Relaxed structures: Fm-3m Al(100) on I4/m Ba2CaWO6(110)

9 cells of Al(100) on 2 of Ba2CaWO6(110), with [01-1] along [1-10]; the film is strained by −0.7% and −0.7% in the plane and +0.9% along its normal. The learned potential PET-MAD placed the film on the substrate, for up to three pairs of terminations. DFT then relaxed up to 6 Å on each side of the interface, with the rest of the substrate held and the rest of the film rigid, and the same atoms of each slab alone.

The interface (Al54Ba20Ca10O60W10), relaxed in r2SCAN+rVV10:
154
Lattice="5.9237 5.9258 0 -5.9279 5.9258 0 0 0 46.08" pbc="T T F"
Ca -2.957 2.967 6.891
Ca -2.96 8.893 6.891
O -1.317 4.611 7.022
O 4.609 4.611 7.022
O -1.312 1.333 7.075
O -4.595 4.609 7.079
O 1.331 4.609 7.079
O -4.597 7.253 7.11
O -1.314 7.259 7.075
O 1.328 7.253 7.11
W -0.004 5.922 7.279
W -0.006 11.848 7.279
Ba 0.005 2.96 9.053
Ba -2.964 5.931 9.056
O -0.039 5.888 9.083
Ba 2.961 5.931 9.056
O 5.886 5.888 9.083
Ba 0.003 8.886 9.053
O -2.924 2.999 9.242
O -2.926 8.925 9.242
O 1.604 1.609 11.143
O 1.602 7.535 11.143
O -1.607 1.605 11.205
W -2.963 2.965 11.177
W 2.963 2.965 11.177
O -4.319 4.323 11.201
O 1.607 4.323 11.201
O -1.609 7.531 11.205
Ca 0.001 0.001 11.284
O -1.606 4.321 11.258
O 4.32 4.321 11.258
Ca -0.001 5.927 11.284
O 2.924 2.925 13.125
O 2.921 8.851 13.125
Ba -0.001 2.963 13.299
Ba -2.965 5.926 13.299
Ba 2.961 5.926 13.299
Ba -0.003 8.889 13.299
O 0.038 0.038 13.473
O 0.036 5.964 13.473
O -1.36 4.568 15.339
O 4.566 4.568 15.339
W 0 0 15.393
O -1.359 1.358 15.393
O 1.358 1.358 15.448
Ca -2.964 2.963 15.393
Ca 2.962 2.963 15.393
O -4.569 4.567 15.393
O 1.357 4.567 15.393
W -0.002 5.926 15.393
O -1.361 7.284 15.393
O 1.356 7.284 15.448
O -0.04 5.888 17.314
O 5.886 5.888 17.314
Ba -0.001 2.963 17.488
Ba -2.965 5.926 17.488
Ba 2.961 5.926 17.488
Ba -0.003 8.889 17.488
O -2.926 3.001 17.662
O 3 3.001 17.662
O 1.604 1.605 19.529
O 1.602 7.53 19.529
Ca 0 0 19.583
O -1.605 1.605 19.583
W -2.964 2.963 19.583
W 2.962 2.963 19.583
O -4.323 4.321 19.583
O -1.606 4.321 19.637
O 1.603 4.321 19.583
O 4.32 4.321 19.637
Ca -0.002 5.926 19.583
O -1.607 7.53 19.583
O 2.916 2.919 21.506
O 2.905 8.841 21.499
Ba 0.003 2.964 21.66
Ba -2.966 5.93 21.659
Ba 2.96 5.928 21.66
Ba -0.002 8.893 21.659
O -5.846 5.957 21.85
O 0.09 6.012 21.851
O -1.373 4.588 23.623
O -1.34 1.38 23.722
O 4.549 4.574 23.693
W 0.006 0.006 23.789
Ca -2.953 2.969 23.763
Ca 2.967 2.968 23.789
O 1.356 4.551 23.781
W 0.002 5.93 23.79
O -1.345 7.317 23.775
O 1.352 10.48 23.798
O -4.547 7.283 23.859
O 1.377 7.277 23.896
O -0.114 5.824 25.66
O 5.827 5.88 25.664
Ba 0.042 2.984 25.764
Ba 2.995 5.907 25.763
Ba -2.928 5.95 25.766
Ba -0.042 8.921 25.761
O -2.785 3.024 26.021
O 3.004 3.011 26.142
Al -2.883 2.986 27.748
Al 2.943 2.987 27.919
Al 1.115 1.179 29.126
Al 1.115 4.794 29.131
Al 4.794 4.804 29.133
Al -1.139 7.092 29.126
Al 2.997 6.843 29.246
Al 0.894 8.907 29.242
Al -2.935 5.049 29.257
Al -0.929 1.025 31.037
Al -2.909 2.982 31.039
Al -0.931 4.943 31.037
Al 1.018 2.983 31.109
Al -4.954 4.984 31.102
Al 0.973 6.907 31.1
Al 2.972 4.897 31.167
Al -2.957 6.996 31.166
Al -1.042 8.908 31.168
Al -0.97 2.983 33.005
Al -2.94 4.961 33.019
Al -0.972 6.913 33.049
Al 2.985 6.93 33.019
Al 1.004 8.909 32.991
Al 0.991 1.01 33.073
Al 2.957 2.983 33.079
Al 0.99 4.955 33.074
Al 4.955 4.978 33.051
Al -0.972 1.008 35.028
Al -2.948 2.983 35.028
Al 1.002 2.983 35.028
Al -4.924 4.958 35.028
Al -0.974 4.958 35.028
Al 2.977 4.958 35.028
Al -2.95 6.934 35.028
Al 1.001 6.934 35.028
Al -0.975 8.909 35.028
Al 1.002 1.007 37.052
Al -0.974 2.982 37.052
Al 2.977 2.982 37.052
Al -2.949 4.957 37.052
Al 1.001 4.957 37.052
Al 4.952 4.957 37.052
Al -0.975 6.933 37.052
Al 2.976 6.933 37.052
Al 1 8.908 37.052
Al -0.971 1.006 39.092
Al -2.947 2.981 39.092
Al 1.003 2.981 39.092
Al -4.923 4.956 39.092
Al -0.973 4.956 39.092
Al 2.978 4.956 39.092
Al -2.949 6.932 39.092
Al 1.002 6.932 39.092
Al -0.974 8.907 39.092

The strained slab of Fm-3m Al(100) alone (Al54), relaxed in r2SCAN+rVV10:
54
Lattice="5.9237 5.9258 0 -5.9279 5.9258 0 0 0 24" pbc="T T F"
Al 1.003 1.008 7.119
Al -0.973 2.983 7.119
Al 2.978 2.983 7.119
Al -2.949 4.958 7.119
Al 1.002 4.958 7.119
Al 4.952 4.958 7.119
Al -0.974 6.934 7.119
Al 2.976 6.934 7.119
Al 1 8.909 7.119
Al -0.972 1.008 9.077
Al -2.948 2.983 9.077
Al 1.002 2.983 9.077
Al -4.924 4.958 9.077
Al -0.974 4.958 9.077
Al 2.977 4.958 9.077
Al -2.95 6.934 9.077
Al 1.001 6.934 9.077
Al -0.975 8.909 9.077
Al 1.003 1.008 10.99
Al -0.973 2.983 10.99
Al 2.977 2.983 10.99
Al -2.949 4.959 10.99
Al 1.002 4.959 10.99
Al 4.952 4.959 10.99
Al -0.974 6.934 10.99
Al 2.976 6.934 10.99
Al 1 8.909 10.99
Al -0.973 1.008 13.014
Al -2.949 2.983 13.014
Al 1.002 2.983 13.014
Al -4.925 4.959 13.014
Al -0.974 4.959 13.014
Al 2.976 4.959 13.014
Al -2.95 6.934 13.014
Al 1 6.934 13.014
Al -0.976 8.909 13.014
Al 1.002 1.007 15.038
Al -0.974 2.983 15.038
Al 2.977 2.983 15.038
Al -2.95 4.958 15.038
Al 1.001 4.958 15.038
Al 4.951 4.958 15.038
Al -0.975 6.933 15.038
Al 2.975 6.933 15.038
Al 0.999 8.909 15.038
Al -0.972 1.006 17.078
Al -2.948 2.981 17.078
Al 1.003 2.981 17.078
Al -4.924 4.957 17.078
Al -0.973 4.957 17.078
Al 2.977 4.957 17.078
Al -2.949 6.932 17.078
Al 1.001 6.932 17.078
Al -0.975 8.907 17.078

The interface (Al54Ba20Ca10O60W10), relaxed in r2SCAN+rVV10:
154
Lattice="5.9237 5.9258 0 -5.9279 5.9258 0 0 0 46.08" pbc="T T F"
O -0.32 5.603 7.129
O -0.323 11.529 7.129
O -2.87 3.053 7.484
Ba -0.032 3.129 7.463
Ba -2.803 5.892 7.468
Ba 3.123 5.892 7.468
O -2.872 8.978 7.484
Ba -0.034 9.055 7.463
O 1.601 1.62 9.292
O 1.599 7.546 9.292
Ca 0.018 0.018 9.354
W 2.959 2.96 9.395
O -4.312 4.333 9.409
O 1.614 4.333 9.409
Ca 0.016 5.943 9.354
O -1.615 7.518 9.411
O 4.311 7.518 9.411
W 2.957 8.886 9.395
O -1.597 4.308 9.55
O -1.599 10.233 9.55
O 2.876 2.876 11.324
O 2.874 8.802 11.324
Ba 0.003 2.966 11.526
Ba -2.961 5.931 11.526
Ba 2.965 5.931 11.526
Ba 0.001 8.892 11.526
O 0.048 0.047 11.679
O 0.046 5.973 11.679
O -1.36 4.568 13.54
O 4.566 4.568 13.54
W 0 0 13.594
O -1.359 1.358 13.594
O 1.358 1.358 13.648
Ca -2.964 2.963 13.594
Ca 2.962 2.963 13.594
O -4.569 4.567 13.594
O 1.357 4.567 13.594
W -0.002 5.926 13.594
O -1.361 7.284 13.594
O 1.356 7.284 13.648
O -0.04 5.888 15.514
O 5.886 5.888 15.514
Ba -0.001 2.963 15.688
Ba -2.965 5.926 15.688
Ba 2.961 5.926 15.688
Ba -0.003 8.889 15.688
O -2.926 3.001 15.862
O 3 3.001 15.862
O 1.604 1.605 17.729
O 1.602 7.53 17.729
Ca 0 0 17.783
O -1.605 1.605 17.783
W -2.964 2.963 17.783
W 2.962 2.963 17.783
O -4.323 4.321 17.783
O -1.606 4.321 17.837
O 1.603 4.321 17.783
O 4.32 4.321 17.837
Ca -0.002 5.926 17.783
O -1.607 7.53 17.783
O 2.924 2.925 19.703
O 2.921 8.851 19.703
Ba -0.001 2.963 19.878
Ba -2.965 5.926 19.878
Ba 2.961 5.926 19.878
Ba -0.003 8.889 19.878
O 0.038 0.038 20.052
O 0.036 5.964 20.052
O 1.356 1.386 21.947
O -1.352 4.547 21.861
O -4.555 4.564 21.9
O -1.374 7.291 21.9
Ca -2.963 2.973 21.981
O 1.358 4.585 22.031
W -5.892 5.931 21.972
W -0.032 5.931 21.973
O 4.566 7.272 22.028
Ca -2.965 8.884 21.979
O -1.347 10.497 21.994
O 1.339 7.289 22.075
O -5.758 5.903 23.894
O -0.214 5.904 23.893
Ba 2.971 5.924 23.949
Ba -0.001 2.969 24.066
Ba -2.975 5.935 24.069
Ba -0.002 8.896 24.08
O -2.944 3.367 24.28
O -2.944 8.508 24.282
O 1.622 4.388 25.737
O 1.628 7.465 25.735
O 4.306 7.469 25.731
O 4.299 4.396 25.766
W 2.963 3.187 26.09
W 2.965 8.671 26.084
Ca -5.902 5.933 26.159
Ca -0.027 5.925 26.156
O 1.518 1.785 26.509
O -1.516 4.141 26.532
O -1.514 7.707 26.512
O 1.51 10.076 26.492
Al 1.133 2.034 28.308
Al -1.124 3.897 28.324
Al -1.129 7.957 28.307
Al 1.134 9.818 28.289
Al 2.966 4.024 28.869
Al 2.96 7.827 28.863
Al -2.972 5.927 28.989
Al 0.876 5.927 29.014
Al 5.059 5.926 29.017
Al -0.961 2.024 30.748
Al -2.964 3.924 30.743
Al -2.964 7.931 30.745
Al 0.965 3.909 30.753
Al -4.926 5.927 30.838
Al -1.003 5.928 30.827
Al 2.966 5.929 30.848
Al 0.962 7.948 30.751
Al -0.962 9.833 30.753
Al 0.999 1.978 32.715
Al 2.965 3.943 32.721
Al -0.997 3.953 32.714
Al 0.97 5.928 32.732
Al 4.957 5.928 32.735
Al -0.998 7.903 32.715
Al 2.964 7.913 32.72
Al 0.997 9.877 32.717
Al -2.962 5.927 32.753
Al -0.986 1.977 34.723
Al -2.962 3.953 34.723
Al 0.989 3.953 34.723
Al -4.938 5.928 34.723
Al -0.987 5.928 34.723
Al 2.964 5.928 34.723
Al -2.963 7.903 34.723
Al 0.988 7.903 34.723
Al -0.988 9.879 34.723
Al 0.989 1.977 36.747
Al -0.987 3.952 36.747
Al 2.964 3.952 36.747
Al -2.963 5.927 36.747
Al 0.988 5.927 36.747
Al 4.939 5.927 36.747
Al -0.988 7.902 36.747
Al 2.963 7.902 36.747
Al 0.987 9.878 36.747
Al -0.985 1.976 38.787
Al -2.96 3.951 38.787
Al 0.99 3.951 38.787
Al -4.936 5.926 38.787
Al -0.986 5.926 38.787
Al 2.965 5.926 38.787
Al -2.962 7.901 38.787
Al 0.989 7.901 38.787
Al -0.987 9.877 38.787
